Relaxed surfaces of Ga3InZn14O20 (Pm)

Miller indices refer to the conventional cell with roughly a = 5.6 Å, b = 3.2 Å, c = 24.3 Å, beta = 94.4°. A slab's termination, or an adsorbate's site, needn't be the most stable one. Unless it was free, the lattice is the bulk crystal's, which may come from another functional.

A (110) slab (12 Ga, 4 In, 80 O and 56 Zn atoms), relaxed in r2SCAN with the first 74 atoms held:
152
Lattice="6.4669 0 0 -1.5794 24.2774 0 0 0 24.6205" pbc="T T F"
O 4.963 1.046 10.081
Zn 1.615 2.995 10.089
Zn 4.89 3.012 10.113
O 1.641 6.269 10.227
O 4.863 6.253 10.219
Zn 1.638 8.232 10.299
Zn 4.866 8.219 10.295
O 1.636 10.854 10.396
O 4.868 10.861 10.396
Zn 1.634 13.482 10.494
Zn 4.87 13.483 10.495
O 1.632 15.449 10.567
O 4.872 15.451 10.57
Zn 1.638 18.723 10.693
Zn 4.865 18.683 10.688
O 4.862 20.642 10.759
O 1.639 20.698 10.768
Ga 0 0.001 10.911
In 3.233 0.001 10.911
O 0.025 3.642 11.062
O 3.248 3.586 11.054
Zn 0.022 5.598 11.134
Zn 3.249 5.559 11.129
O 0.016 8.836 11.252
O 3.255 8.839 11.256
Ga 0.018 10.818 11.328
Ga 3.253 10.821 11.329
O 0.019 12.803 11.404
O 3.252 12.807 11.403
Zn 0.021 16.065 11.527
Zn 3.25 16.051 11.524
O 0.024 18.034 11.603
O 3.246 18.016 11.595
Zn -0.003 21.268 11.709
Zn 3.272 21.285 11.734
O -0.077 23.236 11.74
O 3.353 23.236 11.854
O 6.384 0.942 12.767
O 3.346 0.941 12.88
Zn -0.002 2.89 12.887
Zn 3.273 2.907 12.912
O 3.246 6.147 13.018
O 0.024 6.164 13.025
Zn 0.021 8.127 13.097
Zn 3.249 8.114 13.094
O 0.019 10.749 13.194
O 3.251 10.755 13.194
Zn 0.017 13.377 13.292
Zn 3.253 13.377 13.294
O 0.016 15.344 13.365
O 3.255 15.345 13.368
Zn 0.021 18.618 13.492
Zn 3.248 18.578 13.486
O 3.245 20.537 13.558
O 0.022 20.593 13.567
In 0.037 24.173 13.709
Ga 3.27 24.174 13.709
O 1.631 3.481 13.852
O 4.875 3.537 13.861
Zn 1.632 5.453 13.928
Zn 4.872 5.493 13.933
O 1.638 8.734 14.054
O 4.866 8.731 14.051
Ga 1.636 10.716 14.128
Ga 4.868 10.713 14.127
O 1.635 12.701 14.201
O 4.869 12.697 14.202
Zn 1.633 15.945 14.322
Zn 4.871 15.96 14.326
O 1.629 17.911 14.394
O 4.874 17.929 14.401
Zn 1.655 21.18 14.532
Zn 4.847 21.162 14.507
O 4.773 23.131 14.539
O 0.144 0.985 7.305
O 3.11 1.14 7.445
O 3.253 6.182 7.418
O 0.013 6.607 7.495
Zn 0.039 2.844 7.592
Zn 3.23 3.027 7.631
O 0.018 10.631 7.554
O 3.253 11.258 7.577
Zn 3.255 8.021 7.725
Zn 0.017 8.528 7.654
Zn 3.251 13.363 7.834
O 3.248 15.272 7.818
O 0.021 15.717 7.771
Zn 0.021 13.874 7.947
O 0.003 20.648 8.026
O 3.26 20.891 8.02
In 4.854 0.098 8.142
O 1.58 3.743 8.227
O 4.916 3.68 8.201
Zn 1.563 5.811 8.24
Zn 4.939 5.786 8.231
Zn 0.014 18.789 8.203
Zn 3.26 19.046 8.211
Ga 1.604 0.224 8.316
Ga 1.634 10.926 8.416
Ga 4.871 10.929 8.418
O 1.766 8.917 8.452
O 4.739 8.92 8.457
O 1.502 12.904 8.605
O 5.003 12.908 8.604
Zn 1.715 16.066 8.612
Zn 4.789 16.052 8.608
O 1.698 18.092 8.786
O 4.805 18.072 8.778
Zn 1.579 21.345 8.823
Zn 4.921 21.379 8.865
O 1.514 23.333 8.94
O -1.49 23.351 9.106
O 1.514 1.074 10.065
O 1.754 23.106 14.586
O 4.761 0.847 15.533
O 1.745 0.867 15.677
Zn 4.834 2.831 15.75
Zn 1.671 2.858 15.785
O 1.615 6.186 15.858
O 4.889 6.202 15.865
O 4.871 10.645 15.957
O 1.633 10.651 15.957
Zn 1.626 8.207 16.059
Zn 4.878 8.216 16.062
Zn 1.635 13.064 16.24
Zn 4.869 13.063 16.238
O 1.631 15.099 16.205
O 4.873 15.097 16.2
Ga 1.672 23.994 16.31
Zn 0.013 5.262 16.396
Zn 3.256 5.356 16.404
Zn 1.643 18.422 16.36
Zn 4.862 18.452 16.368
O 1.656 20.454 16.417
O 4.851 20.515 16.441
In 4.878 24.102 16.472
O 0.01 3.411 16.573
O 3.264 3.516 16.602
Zn 0.016 15.946 16.799
Zn 3.254 15.926 16.799
Ga 0.019 10.615 16.92
Ga 3.251 10.607 16.913
Zn 0.04 21.262 16.999
Zn 3.229 21.334 17.02
O 0.021 8.79 17.078
O 3.25 8.779 17.06
O 0.014 17.78 17.122
O 3.257 17.757 17.127
O 0.018 12.425 17.208
O 3.253 12.42 17.203
O 0.165 23.115 17.229
O 3.131 23.19 17.311

A (001) slab (3 Ga, 1 In, 20 O and 14 Zn atoms), relaxed in r2SCAN with the first 22 atoms held:
38
Lattice="3.2337 0 0 0 5.6004 0 0 0 36.6217" pbc="T T F"
O 0 1.852 12.405
O 1.617 4.638 12.387
Zn 0 5.575 13.019
Zn 1.617 2.782 13.059
O 1.617 2.783 15.036
O 0 5.571 14.979
Zn 0 1.82 15.641
Zn 1.617 4.669 15.659
O 0 1.735 17.609
O 1.617 4.762 17.613
Ga 0 0 18.62
In 1.617 2.8 18.619
O 1.617 0.838 19.629
O 0 3.863 19.632
Zn 1.617 0.931 21.58
Zn 0 3.78 21.598
O 1.617 2.816 22.207
O 0 0.029 22.263
Zn 0 0.025 24.221
Zn 1.617 2.818 24.181
O 0 3.748 24.84
O 1.617 0.962 24.857
O 0 1.841 7.452
O 1.617 4.641 7.465
Zn 1.617 2.773 7.771
Zn 0 5.577 7.774
O 1.617 2.772 9.854
O 0 5.58 9.86
Zn 0 1.846 10.398
Zn 1.617 4.64 10.383
Zn 1.617 0.957 26.786
Zn 0 3.751 26.772
O 0 0.018 27.533
O 1.617 2.824 27.535
Ga 0 0.02 29.44
Ga 1.617 2.822 29.442
O 1.617 0.954 29.885
O 0 3.754 29.889

A (20-1) slab (12 Ga, 4 In, 80 O and 56 Zn atoms), relaxed in r2SCAN with the first 72 atoms held:
152
Lattice="3.2337 0 0 0 48.5598 0 0 0 24.7788" pbc="T T F"
O 1.617 1.038 10.194
Zn 1.617 2.994 10.179
O 1.617 6.265 10.28
O 0 30.526 10.293
Zn 1.617 8.23 10.364
Zn 0 32.495 10.369
O 1.617 11.473 10.497
O 0 35.757 10.498
Ga 1.617 13.459 10.578
Ga 0 37.742 10.577
O 1.617 15.44 10.661
O 0 39.724 10.654
Zn 1.617 18.721 10.786
Zn 0 42.961 10.791
O 1.617 20.693 10.863
O 0 44.917 10.874
Ga 0 -0.001 10.991
In 1.617 24.279 10.991
O 0 3.637 11.108
O 1.617 27.859 11.118
Zn 0 5.595 11.191
Zn 1.617 29.835 11.197
O 0 8.827 11.328
O 1.617 33.109 11.322
Zn 0 10.795 11.406
Zn 1.617 35.075 11.403
O 0 13.417 11.509
O 1.617 37.703 11.51
Zn 0 16.058 11.613
Zn 1.617 40.325 11.619
O 0 18.025 11.688
O 1.617 42.287 11.701
Zn 1.617 45.563 11.803
O 1.617 47.516 11.788
Zn 0 21.263 11.85
O 0 23.224 12.013
O 0 0.939 12.766
Zn 0 2.902 12.929
O 1.617 25.206 12.992
Zn 1.617 27.162 12.977
O 0 6.134 13.091
O 1.617 30.432 13.078
Zn 0 8.103 13.167
Zn 1.617 32.397 13.162
O 0 11.365 13.296
O 1.617 35.641 13.295
Ga 0 13.349 13.375
Ga 1.617 37.626 13.376
O 0 15.331 13.452
O 1.617 39.608 13.459
Zn 0 18.568 13.589
Zn 1.617 42.888 13.584
O 0 20.524 13.672
O 1.617 44.861 13.661
Ga 0 24.166 13.789
In 1.617 48.447 13.789
O 1.617 3.467 13.916
O 0 27.804 13.906
Zn 1.617 5.442 13.995
Zn 0 29.763 13.989
O 1.617 8.717 14.12
O 0 32.994 14.126
Zn 1.617 10.683 14.201
Zn 0 34.962 14.204
O 1.617 13.31 14.308
O 0 37.584 14.307
Zn 1.617 15.932 14.417
Zn 0 40.226 14.411
O 1.617 17.895 14.499
O 0 42.192 14.486
Zn 1.617 21.17 14.601
O 1.617 23.124 14.586
O 0 1.042 7.294
O 0 11.757 7.495
O 1.617 25.302 7.475
O 1.617 36.042 7.491
O 0 6.4 7.56
O 0 15.394 7.641
O 1.617 30.716 7.564
O 1.617 39.679 7.641
Zn 0 2.888 7.652
Zn 1.617 27.16 7.708
Ga 0 13.567 7.789
Ga 1.617 37.853 7.787
Zn 0 8.232 7.891
Zn 1.617 32.545 7.893
O 0 20.693 8.138
O 1.617 45.016 8.138
In 1.617 0.095 8.27
O 1.617 3.68 8.259
Zn 1.617 5.73 8.322
Zn 0 18.853 8.323
Ga 0 24.48 8.329
O 0 28 8.269
Zn 0 30.033 8.305
Zn 1.617 43.167 8.317
O 1.617 9.076 8.485
Zn 1.617 11.112 8.457
O 0 33.372 8.501
Zn 0 35.404 8.458
Zn 0 40.254 8.649
O 1.617 13.529 8.749
Zn 1.617 15.961 8.654
O 0 37.808 8.747
O 0 42.271 8.847
O 1.617 17.974 8.865
Zn 1.617 21.35 8.916
O 1.617 23.35 9.002
Zn 0 45.606 8.991
O 0 47.583 9.217
O 0 25.394 10.025
Zn 0 27.362 10.198
Zn 0 45.325 14.606
O 0 47.309 14.721
O 0 25.114 15.553
O 1.617 0.771 15.776
Zn 0 27.077 15.793
Zn 1.617 2.76 15.877
O 1.617 6.078 15.894
O 0 30.337 15.912
Zn 1.617 8.092 16.077
O 1.617 11.248 16.108
Zn 0 32.355 16.081
O 0 35.535 16.121
O 0 39.542 16.237
Ga 1.617 13.245 16.298
O 1.617 15.274 16.266
Ga 0 37.535 16.293
Ga 0 48.174 16.442
Zn 0 5.234 16.47
Zn 1.617 18.37 16.484
O 1.617 20.471 16.5
In 1.617 24.036 16.52
Zn 1.617 29.481 16.481
Zn 0 42.58 16.513
O 0 44.668 16.508
O 0 3.394 16.658
O 1.617 27.631 16.658
Zn 0 10.525 16.804
Zn 1.617 34.792 16.798
O 0 8.656 16.913
O 1.617 32.925 16.911
Zn 0 15.892 17.041
O 0 13.252 17.15
Zn 0 21.225 17.133
Zn 1.617 40.086 17.074
Zn 1.617 45.476 17.088
O 1.617 37.572 17.158
O 0 17.776 17.283
O 1.617 41.974 17.297
O 1.617 47.352 17.277
O 0 23.089 17.48

A (011) slab (12 Ga, 4 In, 80 O and 56 Zn atoms), relaxed in r2SCAN with the first 68 atoms held:
152
Lattice="5.6004 0 0 -1.8238 24.4748 0 0 0 28.4973" pbc="T T F"
O 0.018 8.765 11.41
Zn 2.845 21.328 11.453
Ga 0.021 10.731 11.672
O 3.755 10.739 11.673
O 2.938 23.264 11.711
In 0.976 24.262 11.844
O 0.022 12.7 11.934
O 0.838 0.788 11.978
Zn 3.756 13.339 12.019
Zn 0.931 2.722 12.235
O 2.816 3.344 12.318
O 3.758 15.292 12.28
Zn 0.024 15.936 12.365
Zn 2.818 5.301 12.579
O 0.028 17.889 12.626
O 0.962 5.971 12.668
Zn 3.751 18.498 12.707
Zn 0.958 7.918 12.928
O 2.825 8.554 13.013
O 3.747 20.441 12.966
Zn -0.004 21.096 13.053
O 0.955 10.519 13.275
Ga 2.823 10.52 13.275
O -0.088 23.047 13.313
Ga 3.776 24.049 13.447
O 2.821 12.49 13.537
O 3.863 0.578 13.581
Zn 0.953 13.125 13.622
Zn 3.78 2.526 13.84
O 0.029 3.186 13.928
O 0.952 15.076 13.882
Zn 2.819 15.708 13.966
Zn 0.025 5.126 14.187
O 2.814 17.658 14.226
O 3.748 5.74 14.269
Zn 0.958 18.324 14.315
Zn 3.752 7.691 14.529
O 0.018 8.338 14.615
O 0.96 20.284 14.576
Zn 2.845 20.901 14.658
Ga 0.021 10.304 14.877
O 3.755 10.311 14.878
O 2.938 22.837 14.917
In 0.976 23.834 15.05
O 0.022 12.273 15.14
O 0.838 0.361 15.183
Zn 3.756 12.912 15.225
Zn 0.931 2.295 15.441
O 2.816 2.917 15.524
O 3.758 14.864 15.485
Zn 0.024 15.508 15.571
Zn 2.818 4.873 15.784
O 0.028 17.462 15.831
O 0.962 5.543 15.874
Zn 3.751 18.071 15.912
Zn 0.958 7.49 16.133
O 2.825 8.127 16.218
O 3.747 20.014 16.171
Zn -0.004 20.669 16.259
O 0.955 10.092 16.48
Ga 2.823 10.093 16.48
O -0.088 22.62 16.519
O 2.821 12.063 16.743
Ga 3.776 23.622 16.652
O 3.863 0.151 16.786
Zn 0.953 12.698 16.827
Zn 3.78 2.099 17.046
O 0.952 14.649 17.087
O 3.386 1.246 7.1
Zn 4.033 2.89 7.578
O -0.075 3.976 7.595
O 3.72 6.736 7.88
Zn -0.291 5.778 8.002
O 0.082 9.402 8.042
Zn 3.992 8.559 8.234
O 3.667 11.386 8.422
Ga -0.089 11.192 8.479
O 0.199 13.017 8.52
In 2.491 0.482 8.656
Zn 3.926 13.538 8.84
Zn 0.936 3.218 9.046
O 3.771 15.445 9.041
O 0.628 1.24 9.075
O 2.818 3.75 9.073
Zn 2.75 5.787 9.27
O 0.9 6.465 9.407
Zn -0.235 16.34 9.372
O 0.014 18.21 9.434
Zn 0.961 8.489 9.608
O 2.859 9.014 9.745
Zn 3.943 18.978 9.767
O 3.712 20.844 9.78
Ga 2.823 11 10.008
O -0.093 23.48 10.033
O 0.95 10.91 10.083
Zn -0.214 21.573 10.122
Zn 0.928 13.484 10.298
Ga 5.566 0.182 10.441
O 3.79 0.976 10.374
O 2.803 12.948 10.374
Zn 3.774 3.062 10.624
Zn 2.813 15.976 10.644
O 0.927 15.458 10.659
O 0.021 3.652 10.777
Zn 0.004 5.645 10.986
O 3.697 6.16 11.03
O 2.826 18.006 11.005
Zn 0.989 18.663 11.044
Zn 3.736 8.151 11.309
O 0.964 20.701 11.359
O 0.011 2.797 17.145
Zn 2.842 15.236 17.183
Zn 0.017 4.844 17.499
O 3.729 5.337 17.493
O 2.871 17.237 17.476
Zn 0.975 17.803 17.515
Zn 3.733 7.328 17.845
O 0.01 7.858 17.787
O 0.914 19.808 17.76
Zn 2.793 20.319 17.819
O 2.957 22.367 17.92
Ga 0.035 9.823 18.143
O 3.762 9.902 18.063
In 1.045 23.293 18.202
Zn 1.107 1.83 18.363
O 0.078 11.808 18.398
O -0.999 24.397 18.392
Zn 3.778 12.32 18.527
O 2.8 2.527 18.684
O 3.762 14.337 18.709
Zn 2.576 4.416 18.757
Zn 0.011 14.994 18.858
O 0.995 5.338 19.099
O 0.083 17.02 19.105
Zn 3.83 17.67 19.216
Zn 1.146 7.256 19.297
O 3.669 19.68 19.436
Zn -0.064 20.178 19.492
Ga -1.614 22.897 19.5
O 3.006 7.789 19.624
O 0.046 22.154 19.56
O 0.883 9.435 19.724
Ga 2.726 9.619 19.668
Zn 1.215 12.239 19.906
O 2.911 11.406 20.109
Zn 2.614 14.982 20.153
O 0.991 14.072 20.257
Zn 1.293 17.729 20.513
O 2.878 16.76 20.629
Zn 2.422 20.73 20.743
O 2.824 22.538 20.77
O 1.026 19.524 20.933

A (001) slab (3 Ga, 1 In, 20 O and 14 Zn atoms), relaxed in r2SCAN with the first 22 atoms held:
38
Lattice="3.2337 0 0 0 5.6004 0 0 0 36.6199" pbc="T T F"
O 1.617 2.775 11.769
O 0 5.582 11.771
Zn 0 1.848 12.421
Zn 1.617 4.643 12.406
O 0 1.852 14.391
O 1.617 4.638 14.373
Zn 1.617 2.782 15.045
Zn 0 5.575 15.005
O 1.617 2.783 17.022
O 0 5.571 16.966
Zn 0 1.82 17.627
Zn 1.617 4.669 17.645
O 0 1.735 19.595
O 1.617 4.762 19.599
Ga 0 0 20.606
In 1.617 2.8 20.605
O 1.617 0.838 21.615
O 0 3.863 21.618
Zn 1.617 0.931 23.566
Zn 0 3.78 23.584
O 0 0.029 24.249
O 1.617 2.816 24.193
O 1.617 2.779 6.73
O 0 5.579 6.731
Ga 0 1.846 7.175
Ga 1.617 4.646 7.177
O 0 1.846 9.082
O 1.617 4.646 9.085
Zn 1.617 2.778 9.837
Zn 0 5.58 9.838
Zn 0 0.02 26.242
Zn 1.617 2.814 26.203
O 1.617 0.957 26.77
O 0 3.744 26.753
Zn 1.617 0.95 28.848
Zn 0 3.744 28.838
O 0 0.012 29.152
O 1.617 2.816 29.164

A (010) slab (12 Ga, 4 In, 80 O and 56 Zn atoms), relaxed in r2SCAN with the first 76 atoms held:
152
Lattice="5.6004 0 0 -1.8238 24.2603 0 0 0 25.658" pbc="T T F"
In 2.8 0.001 10.404
O 0.838 1.011 10.404
Zn 0.931 2.962 10.404
O 2.816 3.589 10.404
Zn 2.818 5.563 10.404
O 0.962 6.239 10.404
Zn 0.958 8.203 10.404
O 2.825 8.846 10.404
O 0.955 10.827 10.404
Ga 2.823 10.829 10.404
O 2.821 12.816 10.404
Zn 0.953 13.457 10.404
O 0.952 15.425 10.404
Zn 2.819 16.062 10.404
O 2.814 18.029 10.404
Zn 0.958 18.702 10.404
O 0.96 20.678 10.404
Zn 2.845 21.301 10.404
O 2.938 23.255 10.404
Ga 0 0.001 12.021
O 3.863 1.014 12.021
Zn 3.78 2.98 12.021
O 0.029 3.645 12.021
Zn 0.025 5.603 12.021
O 3.748 6.222 12.021
Zn 3.752 8.19 12.021
O 0.018 8.843 12.021
Ga 0.021 10.826 12.021
O 3.755 10.833 12.021
O 0.022 12.812 12.021
Zn 3.756 13.457 12.021
O 3.758 15.427 12.021
Zn 0.024 16.077 12.021
O 0.028 18.047 12.021
Zn 3.751 18.661 12.021
O 3.747 20.622 12.021
Zn -0.004 21.283 12.021
O -0.088 23.251 12.021
In 2.8 0.001 13.637
O 0.838 1.011 13.637
Zn 0.931 2.962 13.637
O 2.816 3.589 13.637
Zn 2.818 5.563 13.637
O 0.962 6.239 13.637
Zn 0.958 8.203 13.637
O 2.825 8.846 13.637
O 0.955 10.827 13.637
Ga 2.823 10.829 13.637
O 2.821 12.816 13.637
Zn 0.953 13.457 13.637
O 0.952 15.425 13.637
Zn 2.819 16.062 13.637
O 2.814 18.029 13.637
Zn 0.958 18.702 13.637
O 0.96 20.678 13.637
Zn 2.845 21.301 13.637
O 2.938 23.255 13.637
Ga 0 0.001 15.254
O 3.863 1.014 15.254
Zn 3.78 2.98 15.254
O 0.029 3.645 15.254
Zn 0.025 5.603 15.254
O 3.748 6.222 15.254
Zn 3.752 8.19 15.254
O 0.018 8.843 15.254
Ga 0.021 10.826 15.254
O 3.755 10.833 15.254
O 0.022 12.812 15.254
Zn 3.756 13.457 15.254
O 3.758 15.427 15.254
Zn 0.024 16.077 15.254
O 0.028 18.047 15.254
Zn 3.751 18.661 15.254
O 3.747 20.622 15.254
Zn -0.004 21.283 15.254
O -0.088 23.251 15.254
O 3.009 8.983 6.976
O 2.913 12.628 6.972
O 0.884 10.637 7.1
O 2.852 3.705 7.18
O 0.988 6.51 7.159
Zn 1.142 8.424 7.227
Ga 2.732 10.797 7.177
O 0.959 15.259 7.169
O 2.825 17.959 7.179
O 0.923 20.639 7.188
Zn 1.198 13.392 7.279
O 2.762 23.299 7.346
In 2.805 0.047 7.363
O 1.019 1.034 7.355
Zn 2.577 5.568 7.37
Zn 2.598 16.116 7.406
Zn 1.166 18.79 7.414
Zn 1.194 2.91 7.506
Zn 2.589 21.431 7.497
Zn 0.027 5.798 8.69
Zn 3.732 8.28 8.684
Ga 0.033 10.788 8.724
O 0.071 12.792 8.734
Zn 3.767 13.306 8.676
Zn 0.001 15.948 8.714
Zn 3.783 18.586 8.74
Ga 0 0.032 8.822
O 3.903 1.117 8.846
Zn 3.829 3.111 8.759
O 0.063 3.755 8.783
O 3.729 6.273 8.773
O 0.01 8.807 8.813
O 3.76 10.865 8.808
O 3.737 15.33 8.77
O 0.042 17.979 8.777
O 3.727 20.582 8.778
Zn -0.04 21.235 8.77
O -0.119 23.199 8.827
O 0.886 1.107 16.723
O 2.899 23.202 16.733
O 2.812 8.809 16.84
O 0.96 10.863 16.849
In 2.799 0.03 16.922
Zn 1.019 3.125 16.884
O 2.903 3.638 16.933
O 0.956 6.267 16.889
Ga 2.834 10.791 16.934
O 2.873 12.796 16.925
O 0.935 15.328 16.882
Zn 2.794 15.953 16.941
O 2.809 17.986 16.882
Zn 0.968 18.656 16.929
O 0.884 20.694 16.934
Zn 2.768 21.221 16.87
Zn 2.84 5.74 16.978
Zn 0.94 8.277 16.972
Zn 0.967 13.304 16.981
Ga 0.004 0.037 18.04
Zn 4.089 2.831 18.22
Zn -0.196 16.128 18.24
Zn 3.946 18.777 18.249
Zn -0.31 21.501 18.228
Zn -0.209 5.577 18.293
Zn 3.939 8.419 18.422
Zn 4.001 13.403 18.377
O 4.068 0.935 18.462
O 0.099 3.729 18.482
O 3.793 6.502 18.486
Ga -0.072 10.795 18.478
O 3.764 15.272 18.482
O 0.017 17.974 18.466
O 3.668 20.614 18.474
O -0.287 23.388 18.471
O 3.682 10.634 18.558
O 0.205 8.978 18.675
O 0.11 12.626 18.682

A (100) slab (12 Ga, 4 In, 80 O and 56 Zn atoms), relaxed in r2SCAN with the first 62 atoms held:
152
Lattice="6.4674 0 0 0 24.3287 0 0 0 25.5092" pbc="T T F"
Ga 1.617 13.742 10.797
Ga 4.851 13.742 10.797
O 1.617 11.76 10.944
O 4.851 11.76 10.944
O 0 23.607 11.099
O 3.234 23.607 11.099
Zn 1.617 8.523 11.185
Zn 4.851 8.523 11.185
Zn 0 21.641 11.163
Zn 3.234 21.641 11.163
O 1.617 6.561 11.328
O 4.851 6.561 11.328
O 0 18.405 11.375
O 3.234 18.405 11.375
Zn 0 16.443 11.526
Zn 3.234 16.443 11.526
Zn 1.617 3.301 11.604
Zn 4.851 3.301 11.604
O 0 13.807 11.726
O 3.234 13.807 11.726
O 1.617 1.36 11.844
O 4.851 1.36 11.844
Zn 0 11.191 11.925
Zn 3.234 11.191 11.925
O 0 9.227 12.074
O 3.234 9.227 12.074
Zn 0 6.001 12.31
Zn 3.234 6.001 12.31
O 0 4.046 12.452
O 3.234 4.046 12.452
Ga 0 0.418 12.755
Ga 3.234 0.418 12.755
O 0 21.116 13.057
O 3.234 21.116 13.057
Zn 0 19.163 13.2
Zn 3.234 19.163 13.2
O 0 15.932 13.436
O 3.234 15.932 13.436
Ga 0 13.955 13.587
Ga 3.234 13.955 13.587
O 0 11.974 13.738
O 3.234 11.974 13.738
O 1.617 23.803 13.666
O 4.851 23.803 13.666
Zn 1.617 21.865 13.906
Zn 4.851 21.865 13.906
Zn 0 8.719 13.984
Zn 3.234 8.719 13.984
O 0 6.754 14.136
O 3.234 6.754 14.136
O 1.617 18.599 14.182
O 4.851 18.599 14.182
Zn 0 3.526 14.346
Zn 3.234 3.526 14.346
Zn 1.617 16.64 14.325
Zn 4.851 16.64 14.325
O 0 1.556 14.41
O 3.234 1.556 14.41
O 1.617 14.023 14.519
O 4.851 14.023 14.519
Zn 1.617 11.401 14.714
Zn 4.851 11.401 14.714
O 3.234 20.535 7.527
O 0 20.658 7.54
O 0 15.29 7.604
O 3.234 15.313 7.625
Ga 0 23.859 7.785
O 0 11.677 7.923
O 3.234 11.693 7.915
Zn 3.234 18.736 7.939
Zn 0 18.849 7.924
Ga 0 13.506 7.999
Ga 3.234 13.523 8.003
O 1.598 23.278 8.187
O 4.869 23.278 8.187
Zn 1.665 21.298 8.261
Zn 4.803 21.298 8.261
O 3.234 6.413 8.589
O 0 6.452 8.56
Zn 1.604 15.988 8.552
Zn 4.864 15.988 8.552
O 1.592 18.003 8.579
O 4.876 18.003 8.579
Zn 0 8.307 8.697
Zn 3.234 8.269 8.707
O 0 1.157 8.787
Zn 1.623 11.176 8.96
Zn 4.845 11.176 8.96
O 1.616 13.587 8.968
O 4.852 13.587 8.968
O 3.234 1.29 9.106
Zn 0 3.033 9.054
Zn 3.234 3.123 9.158
O 1.624 9.169 9.227
O 4.843 9.169 9.227
Zn 1.6 5.884 9.433
Zn 4.867 5.884 9.433
O 1.572 3.876 9.646
O 4.895 3.876 9.646
In 1.678 0.199 9.999
In 4.789 0.199 9.999
O 1.62 20.927 10.276
O 4.848 20.927 10.276
Zn 1.616 18.944 10.426
Zn 4.851 18.944 10.426
O 1.616 15.741 10.581
O 4.852 15.741 10.581
O 1.617 9.423 14.838
O 4.85 9.423 14.838
Zn 1.619 6.184 15.078
Zn 4.848 6.184 15.078
O 1.615 4.209 15.227
O 4.852 4.209 15.227
In 1.558 0.621 15.515
In 4.91 0.621 15.515
O 1.637 21.27 15.843
O 4.831 21.27 15.843
Zn 1.571 19.228 16.106
Zn 4.897 19.228 16.106
O 1.74 16.15 16.231
O 4.728 16.15 16.231
Zn 0 22.043 16.354
O 0 23.874 16.403
O 1.482 12.185 16.526
O 4.985 12.185 16.526
Ga 1.611 14.166 16.494
Ga 4.857 14.166 16.494
Zn 3.234 22.041 16.467
O 3.234 23.96 16.71
O 1.685 7.061 16.891
O 4.783 7.061 16.891
Zn 1.7 9.073 16.853
Zn 4.767 9.073 16.853
Zn 3.234 17.08 16.9
O 0 18.556 16.939
Zn 0 16.631 17.003
O 3.234 18.937 17.015
O 1.638 1.852 17.325
O 4.83 1.852 17.325
Zn 1.554 3.829 17.263
Zn 4.913 3.829 17.263
Zn 0 11.302 17.297
O 0 14.552 17.333
Zn 3.234 11.828 17.354
O 3.234 13.938 17.368
Zn 3.234 6.198 17.597
Zn 0 6.473 17.56
O 3.234 9.937 17.57
Ga 3.234 1.257 17.725
O 0 9.488 17.661
O 0 4.649 17.95
O 3.234 4.4 18.006
